Relaxed structures from a DFT study of Y on Ru's site at the basal ⟨a⟩ edge dislocation in Ru (P63/mmc)

They can include metastable forms and reference structures, such as a clean host or a free molecule. Learned potentials proposed many of the starting structures, and made any amorphous part.

The defect in the perfect supercell (Ru255Y), relaxed in PBEsol with the first 18 atoms held:
256
Lattice="21.528 0 0 10.764 16.9908 0 0 0 9.3219" pbc="T T T"
Ru 9.419 6.372 0.775
Ru 12.11 6.372 0.775
Ru 20.183 10.619 0.775
Ru 22.874 10.619 0.775
Ru 10.764 0 1.555
Ru 10.764 4.248 1.555
Ru 21.528 12.743 1.555
Ru 10.764 2.124 3.106
Ru 21.528 14.867 3.106
Ru 9.419 6.372 5.436
Ru 12.11 6.372 5.436
Ru 20.183 10.619 5.436
Ru 22.874 10.619 5.436
Ru 10.764 0 6.216
Ru 10.764 4.248 6.216
Ru 21.528 12.743 6.216
Ru 10.764 2.124 7.767
Ru 21.528 14.867 7.767
Ru 4.051 2.139 0.773
Ru 6.739 2.125 0.774
Ru 9.42 2.124 0.774
Ru 12.108 2.123 0.775
Ru 14.789 2.125 0.775
Ru 17.478 2.139 0.775
Ru 20.137 2.212 0.753
Ru 22.921 2.213 0.751
Ru 4.043 6.38 0.774
Ru 6.73 6.372 0.774
Ru 14.799 6.371 0.775
Ru 17.486 6.379 0.774
Ru 20.18 6.379 0.775
Ru 22.877 6.38 0.775
Ru 6.722 10.611 0.773
Ru 9.416 10.612 0.774
Ru 12.113 10.611 0.774
Ru 14.807 10.61 0.774
Ru 17.494 10.619 0.775
Ru 25.563 10.619 0.775
Ru 9.374 14.778 0.752
Ru 12.157 14.779 0.752
Ru 14.816 14.851 0.774
Ru 17.504 14.866 0.774
Ru 20.183 14.868 0.775
Ru 22.872 14.867 0.775
Ru 25.553 14.866 0.775
Ru 28.242 14.851 0.775
Ru 5.395 0.001 1.547
Ru 16.135 -0.001 1.549
Y 0.001 0 1.554
Ru 2.781 -0.001 1.557
Ru 8.08 0.001 1.554
Ru 13.45 0 1.554
Ru 18.751 -0.001 1.559
Ru 8.078 4.247 1.554
Ru 13.452 4.247 1.554
Ru 21.529 4.248 1.555
Ru 2.709 4.274 1.564
Ru 5.391 4.253 1.555
Ru 16.138 4.252 1.555
Ru 18.821 4.274 1.564
Ru 5.383 8.496 1.556
Ru 8.073 8.489 1.556
Ru 10.764 8.501 1.554
Ru 13.457 8.488 1.555
Ru 16.147 8.495 1.556
Ru 18.837 8.502 1.556
Ru 21.529 8.489 1.556
Ru 24.221 8.502 1.557
Ru 8.057 12.716 1.564
Ru 10.766 12.742 1.554
Ru 13.473 12.716 1.562
Ru 16.155 12.738 1.554
Ru 18.842 12.743 1.554
Ru 24.216 12.743 1.555
Ru 26.902 12.738 1.556
Ru 2.681 2.122 3.098
Ru 5.387 2.127 3.104
Ru 8.074 2.126 3.103
Ru 13.453 2.125 3.105
Ru 16.142 2.126 3.106
Ru 18.847 2.123 3.102
Ru 5.385 6.373 3.106
Ru 8.073 6.371 3.105
Ru 10.765 6.368 3.103
Ru 13.455 6.37 3.106
Ru 16.144 6.372 3.106
Ru 18.835 6.375 3.107
Ru 21.529 6.379 3.108
Ru 24.221 6.375 3.106
Ru 8.071 10.615 3.106
Ru 10.764 10.611 3.107
Ru 13.458 10.615 3.105
Ru 16.148 10.618 3.105
Ru 18.838 10.62 3.106
Ru 21.528 10.623 3.104
Ru 24.218 10.62 3.105
Ru 26.908 10.618 3.106
Ru 13.446 14.869 3.099
Ru 16.151 14.864 3.104
Ru 18.839 14.866 3.103
Ru 24.218 14.865 3.104
Ru 26.906 14.863 3.106
Ru 29.611 14.867 3.101
Ru 21.53 2.21 3.156
Ru 10.764 14.78 3.156
Ru 1.397 0 3.95
Ru 4.044 0 3.884
Ru 6.736 -0.001 3.885
Ru 9.42 0 3.885
Ru 12.11 -0.001 3.885
Ru 14.793 0 3.886
Ru 17.486 -0.001 3.886
Ru 4.04 4.249 3.884
Ru 6.732 4.248 3.884
Ru 9.42 4.247 3.886
Ru 12.109 4.247 3.886
Ru 14.798 4.246 3.886
Ru 17.489 4.249 3.885
Ru 20.168 4.273 3.892
Ru 22.891 4.274 3.892
Ru 6.728 8.493 3.885
Ru 9.418 8.487 3.885
Ru 12.112 8.487 3.885
Ru 14.802 8.492 3.885
Ru 17.492 8.497 3.885
Ru 20.183 8.503 3.885
Ru 22.876 8.503 3.885
Ru 25.566 8.498 3.886
Ru 9.402 12.716 3.891
Ru 12.126 12.716 3.891
Ru 14.805 12.741 3.884
Ru 17.495 12.743 3.884
Ru 20.184 12.744 3.886
Ru 22.874 12.744 3.886
Ru 25.562 12.743 3.886
Ru 28.253 12.742 3.885
Ru 20.134 -0.001 3.95
Ru 4.046 2.128 5.431
Ru 6.733 2.125 5.434
Ru 9.419 2.124 5.435
Ru 12.108 2.123 5.436
Ru 14.795 2.123 5.436
Ru 17.483 2.127 5.432
Ru 20.176 2.141 5.443
Ru 22.882 2.141 5.442
Ru 4.04 6.376 5.435
Ru 6.729 6.37 5.434
Ru 14.8 6.369 5.435
Ru 17.489 6.375 5.435
Ru 20.181 6.382 5.44
Ru 22.876 6.383 5.44
Ru 6.725 10.615 5.435
Ru 9.418 10.608 5.438
Ru 12.112 10.607 5.439
Ru 14.804 10.614 5.434
Ru 17.493 10.621 5.434
Ru 25.564 10.621 5.435
Ru 9.412 14.848 5.443
Ru 12.118 14.849 5.442
Ru 14.81 14.863 5.431
Ru 17.498 14.867 5.435
Ru 20.184 14.868 5.436
Ru 22.872 14.867 5.436
Ru 25.559 14.867 5.435
Ru 28.247 14.863 5.432
Ru 0.001 0 6.215
Ru 2.701 -0.001 6.221
Ru 5.397 0 6.214
Ru 8.078 0 6.214
Ru 13.451 -0.001 6.215
Ru 16.133 -0.001 6.215
Ru 18.829 0 6.223
Ru 5.387 4.249 6.216
Ru 8.076 4.248 6.216
Ru 13.452 4.247 6.215
Ru 16.142 4.248 6.217
Ru 2.7 4.257 6.215
Ru 18.83 4.256 6.215
Ru 21.529 4.255 6.219
Ru 5.383 8.495 6.216
Ru 8.073 8.492 6.216
Ru 10.765 8.487 6.216
Ru 13.457 8.491 6.215
Ru 16.147 8.495 6.216
Ru 18.837 8.499 6.216
Ru 21.529 8.503 6.217
Ru 24.221 8.499 6.216
Ru 8.066 12.734 6.215
Ru 10.765 12.735 6.218
Ru 13.464 12.733 6.214
Ru 16.151 12.741 6.215
Ru 18.841 12.743 6.216
Ru 24.217 12.743 6.216
Ru 26.907 12.741 6.216
Ru 2.702 2.141 7.764
Ru 5.387 2.126 7.763
Ru 8.076 2.125 7.763
Ru 13.451 2.124 7.765
Ru 16.142 2.126 7.765
Ru 18.828 2.14 7.766
Ru 21.53 2.121 7.785
Ru 5.385 6.374 7.765
Ru 8.074 6.369 7.765
Ru 10.765 6.37 7.766
Ru 13.455 6.368 7.766
Ru 16.144 6.374 7.765
Ru 18.832 6.382 7.764
Ru 21.529 6.379 7.767
Ru 24.224 6.383 7.764
Ru 8.069 10.608 7.764
Ru 10.764 10.612 7.766
Ru 13.46 10.608 7.763
Ru 16.149 10.616 7.764
Ru 18.838 10.622 7.766
Ru 21.528 10.621 7.767
Ru 24.218 10.622 7.766
Ru 26.908 10.617 7.765
Ru 13.466 14.85 7.764
Ru 29.592 14.849 7.766
Ru 10.766 14.868 7.785
Ru 16.151 14.864 7.763
Ru 18.841 14.866 7.763
Ru 24.216 14.866 7.765
Ru 26.906 14.865 7.765
Ru 1.391 -0.001 8.479
Ru 4.043 0 8.545
Ru 6.737 0 8.543
Ru 9.419 0 8.545
Ru 12.109 0 8.546
Ru 14.793 0 8.545
Ru 17.488 -0.001 8.547
Ru 20.141 -0.001 8.48
Ru 6.73 4.249 8.546
Ru 9.421 4.247 8.546
Ru 12.109 4.247 8.547
Ru 14.799 4.248 8.546
Ru 4.043 4.257 8.545
Ru 17.486 4.255 8.546
Ru 20.184 4.275 8.53
Ru 22.875 4.275 8.53
Ru 6.728 8.491 8.546
Ru 9.419 8.487 8.546
Ru 12.111 8.487 8.546
Ru 14.803 8.49 8.546
Ru 17.492 8.499 8.547
Ru 20.183 8.503 8.546
Ru 22.875 8.504 8.546
Ru 25.566 8.5 8.546
Ru 9.419 12.714 8.529
Ru 12.111 12.715 8.529
Ru 14.808 12.734 8.545
Ru 17.495 12.742 8.546
Ru 20.185 12.744 8.546
Ru 22.873 12.744 8.547
Ru 25.563 12.742 8.547
Ru 28.25 12.734 8.545
